Relaxed structures: Na2CuNbO4

In Na2CuNbO4, every Na atom was replaced by Li, K or Ag. Each began in the structure of Na2CuNbO4, and the atoms and the lattice relaxed within its symmetry.

Ag2CuNbO4 (P-6m2), held on the lattice of Na2CuNbO4, relaxed in PBEsol (Quantum ESPRESSO):
{"group": "P-6m2", "cell": {"a": 3.449, "c": 10.28}, "sites": [["Ag", "2h", "1/3", "2/3", 0.3086], ["Cu", "1b", 0, 0, 0.5], ["Nb", "1a", 0, 0, 0], ["O", "1c", "1/3", "2/3", 0], ["O", "1f", "2/3", "1/3", 0.5], ["O", "2g", 0, 0, 0.184]]}
